Relaxed structures: Pmc21 ScAlN2(010) [wurtzite (10-10)] on Fd-3m Ge(110)

4 cells of ScAlN2(010) on 3 of Ge(110), with [100] along [1-1-2]; the film is strained by +4.3% and −0.7% in the plane and −1.8% along its normal. The learned potential PET-MAD placed the film on the substrate, for up to three pairs of terminations. DFT then relaxed up to 6 Å on each side of the interface, with the rest of the substrate held and the rest of the film rigid, and the same atoms of each slab alone.

The interface (32 Al, 66 Ge, 6 H, 64 N and 32 Sc atoms), relaxed in r2SCAN+rVV10:
200
Lattice="4.0008 5.658 0 -8.0016 5.658 0 0 0 57.6" pbc="T T F"
H -6 5.136 6.546
H -1.999 5.136 6.546
H 2.002 5.136 6.546
H 0.011 1.942 6.55
H -3.99 7.6 6.55
H 0.011 7.6 6.55
Ge -3.997 2.852 7.792
Ge 0.004 2.852 7.792
Ge -1.997 4.229 7.792
Ge 2.004 4.229 7.792
Ge -3.997 8.509 7.792
Ge -1.997 9.887 7.792
Ge 0.004 1.418 9.763
Ge -5.998 5.659 9.764
Ge -1.997 5.659 9.764
Ge 2.004 5.659 9.764
Ge -3.997 7.076 9.763
Ge 0.004 7.076 9.763
Ge -3.999 2.829 11.766
Ge 0.002 2.829 11.766
Ge -5.999 4.246 11.765
Ge -1.998 4.246 11.765
Ge 2.003 4.246 11.765
Ge -3.999 8.487 11.766
Ge 0 1.415 13.766
Ge -6.001 5.658 13.766
Ge -2 5.658 13.766
Ge 2 5.658 13.766
Ge -4.001 7.072 13.766
Ge 0 7.072 13.766
Ge -4.001 2.829 15.767
Ge 0 2.829 15.767
Ge -6.001 4.244 15.767
Ge -2 4.244 15.767
Ge 2 4.244 15.767
Ge -4.001 8.487 15.767
Ge 0 1.415 17.767
Ge -6.001 5.658 17.767
Ge -2 5.658 17.767
Ge 2 5.658 17.767
Ge -4.001 7.072 17.767
Ge 0 7.072 17.767
Ge -4.001 2.829 19.768
Ge 0 2.829 19.768
Ge -6.001 4.244 19.768
Ge -2 4.244 19.768
Ge 2 4.244 19.768
Ge -4.001 8.487 19.768
Ge 0 1.415 21.768
Ge -6.001 5.658 21.768
Ge -2 5.658 21.768
Ge 2 5.658 21.768
Ge -4.001 7.072 21.768
Ge 0 7.072 21.768
Ge 0.017 2.846 23.732
Ge -2.014 4.222 23.729
Ge 2.024 4.236 23.728
Ge -0.021 8.494 23.732
Ge -6.001 4.277 23.858
Ge -3.993 8.469 23.85
Ge -2.04 5.572 25.735
Ge 2.058 5.731 25.656
Ge -0.042 6.987 25.655
Ge 0.041 1.507 25.751
Ge -6.001 5.692 25.932
Ge -3.973 7.072 25.924
Ge -3.961 2.829 27.518
Ge 1.979 4.227 27.517
Ge -0.052 2.82 27.787
Ge -2.005 4.328 27.815
Ge -6.003 4.279 28.069
Ge -3.992 8.45 28.083
N -5.863 4.855 29.915
N -3.908 7.772 29.892
Sc -0.379 1.03 30.026
Sc -1.878 6.301 29.986
Sc -3.896 3.538 30.129
Sc 1.641 3.808 30.157
N -2.019 2.184 30.431
N 0 5.009 30.399
Al -5.268 6.579 30.813
Al -3.266 9.43 30.891
N 1.164 1.976 31.038
N 3.203 4.88 31.032
Al -1.238 3.768 31.149
N -2.766 4.908 31.143
Al 0.745 6.587 31.146
N -0.818 7.665 31.112
N -4.837 6.298 32.645
N -2.835 9.118 32.687
Al 0.774 2.299 32.874
N -0.748 3.404 32.894
Al -3.296 5.234 32.871
Al 2.785 5.164 32.869
N 1.243 6.242 32.897
Al -1.308 8.026 32.855
N 2.087 3.517 33.733
N -3.997 3.586 33.734
N 0.095 0.679 33.752
Sc -2.195 2.309 33.813
Sc -6.154 5.11 33.758
Sc -0.185 5.128 33.817
N -1.992 6.41 33.756
Sc -4.173 7.941 33.758
Sc -0.176 0.878 35.862
N -1.955 2.138 35.904
Sc -4.177 3.707 35.862
Sc 1.824 3.707 35.862
N -5.956 4.967 35.904
N 0.045 4.967 35.904
Sc -2.177 6.536 35.862
N -3.955 7.796 35.904
Al -1.26 3.762 36.785
Al -5.26 6.59 36.785
Al 0.741 6.59 36.785
Al -3.26 9.419 36.785
N 1.206 2.022 36.886
N -2.795 4.851 36.886
N 3.206 4.851 36.886
N -0.795 7.68 36.886
N -0.795 3.438 38.563
N -4.796 6.267 38.563
N 1.205 6.267 38.563
N -2.796 9.096 38.563
Al 0.74 2.347 38.665
Al -3.26 5.176 38.665
Al 2.741 5.176 38.665
Al -1.26 8.005 38.665
N 0.044 0.726 39.546
N -3.957 3.555 39.546
N 2.044 3.555 39.546
N -1.957 6.384 39.546
Sc -2.175 2.291 39.588
Sc -6.175 5.12 39.588
Sc -0.174 5.12 39.588
Sc -4.175 7.949 39.588
Sc -0.176 0.878 41.672
N -1.955 2.138 41.714
Sc -4.177 3.707 41.672
Sc 1.824 3.707 41.672
N -5.956 4.967 41.714
N 0.045 4.967 41.714
Sc -2.177 6.536 41.672
N -3.955 7.796 41.714
Al -1.26 3.762 42.594
Al -5.26 6.59 42.594
Al 0.741 6.59 42.594
Al -3.26 9.419 42.594
N 1.206 2.022 42.695
N -2.795 4.851 42.695
N 3.206 4.851 42.695
N -0.795 7.68 42.695
N -0.795 3.438 44.373
N -4.796 6.267 44.373
N 1.205 6.267 44.373
N -2.796 9.096 44.373
Al 0.74 2.347 44.475
Al -3.26 5.176 44.475
Al 2.741 5.176 44.475
Al -1.26 8.005 44.475
N 0.044 0.726 45.356
Sc -2.175 2.291 45.398
N -3.957 3.555 45.356
N 2.044 3.555 45.356
Sc -6.175 5.12 45.398
Sc -0.174 5.12 45.398
N -1.957 6.384 45.356
Sc -4.175 7.949 45.398
Sc -0.17 0.879 47.477
N -1.955 2.139 47.52
Sc -4.171 3.708 47.477
Sc 1.83 3.708 47.477
N -5.956 4.968 47.52
N 0.046 4.968 47.52
Sc -2.171 6.537 47.477
N -3.955 7.797 47.52
Al -1.261 3.769 48.367
Al -5.261 6.598 48.367
Al 0.74 6.598 48.367
Al -3.261 9.427 48.367
N 1.208 2.025 48.468
N -2.792 4.854 48.468
N 3.209 4.854 48.468
N -0.792 7.683 48.468
N -0.79 3.436 50.161
N -4.791 6.265 50.161
N 1.211 6.265 50.161
N -2.79 9.094 50.161
Al 0.776 2.329 50.287
Al -3.225 5.158 50.287
Al 2.777 5.158 50.287
Al -1.224 7.987 50.287
N 0.113 0.677 51.066
Sc -2.217 2.324 51.079
N -3.888 3.506 51.066
N 2.114 3.506 51.066
Sc -6.218 5.153 51.079
Sc -0.216 5.153 51.079
N -1.887 6.335 51.066
Sc -4.217 7.982 51.079

The strained slab of Pmc21 ScAlN2(010) [wurtzite (10-10)] alone (32 Al, 64 N and 32 Sc atoms), relaxed in r2SCAN+rVV10:
128
Lattice="4.0008 5.658 0 -8.0016 5.658 0 0 0 34.56" pbc="T T F"
Sc -0.215 0.915 6.801
N -1.888 2.099 6.842
Sc -4.215 3.744 6.801
Sc 1.786 3.744 6.801
N -5.889 4.928 6.842
N 0.113 4.928 6.842
Sc -2.215 6.573 6.801
N -3.888 7.757 6.842
Al -1.231 3.756 7.618
Al -5.231 6.585 7.618
Al 0.77 6.585 7.618
Al -3.231 9.414 7.618
N 1.202 2.035 7.735
N -2.799 4.864 7.735
N 3.202 4.864 7.735
N -0.798 7.693 7.735
N -0.802 3.452 9.437
N -4.802 6.281 9.437
N 1.199 6.281 9.437
N -2.802 9.11 9.437
Al 0.731 2.368 9.535
Al -3.27 5.197 9.535
Al 2.732 5.197 9.535
Al -1.269 8.026 9.535
N 0.044 0.732 10.391
Sc -2.177 2.303 10.434
N -3.957 3.561 10.391
N 2.045 3.561 10.391
Sc -6.178 5.132 10.434
Sc -0.176 5.132 10.434
N -1.956 6.39 10.391
Sc -4.177 7.961 10.434
Sc -0.179 0.887 12.512
Sc -4.179 3.716 12.512
Sc 1.822 3.716 12.512
Sc -2.179 6.545 12.512
N -1.958 2.148 12.554
N -5.958 4.977 12.554
N 0.043 4.977 12.554
N -3.958 7.806 12.554
Al -1.262 3.771 13.434
Al -5.263 6.6 13.434
Al 0.738 6.6 13.434
Al -3.263 9.429 13.434
N 1.203 2.031 13.536
N -2.798 4.86 13.536
N 3.203 4.86 13.536
N -0.798 7.689 13.536
N -0.798 3.448 15.213
N -4.799 6.277 15.213
N 1.202 6.277 15.213
N -2.798 9.106 15.213
Al 0.738 2.357 15.315
Al -3.263 5.186 15.315
Al 2.738 5.186 15.315
Al -1.263 8.015 15.315
N 0.041 0.736 16.196
Sc -2.177 2.301 16.238
N -3.96 3.564 16.196
N 2.042 3.565 16.196
Sc -6.178 5.13 16.238
Sc -0.177 5.13 16.238
N -1.959 6.394 16.196
Sc -4.178 7.959 16.238
Sc -0.179 0.887 18.322
Sc -4.179 3.716 18.322
Sc 1.822 3.716 18.322
Sc -2.179 6.545 18.322
N -1.958 2.148 18.364
N -5.958 4.977 18.364
N 0.043 4.977 18.364
N -3.958 7.806 18.364
Al -1.262 3.771 19.244
Al -5.263 6.6 19.244
Al 0.738 6.6 19.244
Al -3.263 9.429 19.244
N 1.203 2.031 19.345
N -2.798 4.86 19.345
N 3.203 4.86 19.345
N -0.798 7.689 19.345
N -0.798 3.448 21.023
N -4.799 6.277 21.023
N 1.202 6.277 21.023
N -2.798 9.106 21.023
Al 0.738 2.357 21.125
Al -3.263 5.186 21.125
Al 2.738 5.186 21.125
Al -1.263 8.015 21.125
N 0.041 0.736 22.006
Sc -2.177 2.301 22.048
N -3.96 3.564 22.006
N 2.042 3.565 22.006
Sc -6.178 5.13 22.048
Sc -0.177 5.13 22.048
N -1.959 6.394 22.006
Sc -4.178 7.959 22.048
Sc -0.173 0.889 24.127
Sc -4.174 3.718 24.127
Sc 1.827 3.718 24.127
Sc -2.174 6.547 24.127
N -1.957 2.149 24.17
N -5.958 4.978 24.17
N 0.043 4.978 24.17
N -3.958 7.807 24.17
Al -1.263 3.779 25.017
Al -5.264 6.608 25.017
Al 0.737 6.608 25.017
Al -3.264 9.437 25.017
N 1.206 2.034 25.118
N -2.795 4.864 25.118
N 3.206 4.864 25.118
N -0.795 7.692 25.118
N -0.792 3.446 26.811
N -4.793 6.275 26.811
N 1.208 6.275 26.811
N -2.793 9.104 26.811
Al 0.774 2.339 26.937
Al -3.227 5.168 26.937
Al 2.774 5.168 26.937
Al -1.227 7.997 26.937
N 0.11 0.686 27.716
Sc -2.219 2.333 27.729
N -3.89 3.515 27.716
N 2.111 3.516 27.716
Sc -6.22 5.162 27.729
Sc -0.219 5.162 27.729
N -1.89 6.345 27.716
Sc -4.22 7.992 27.729
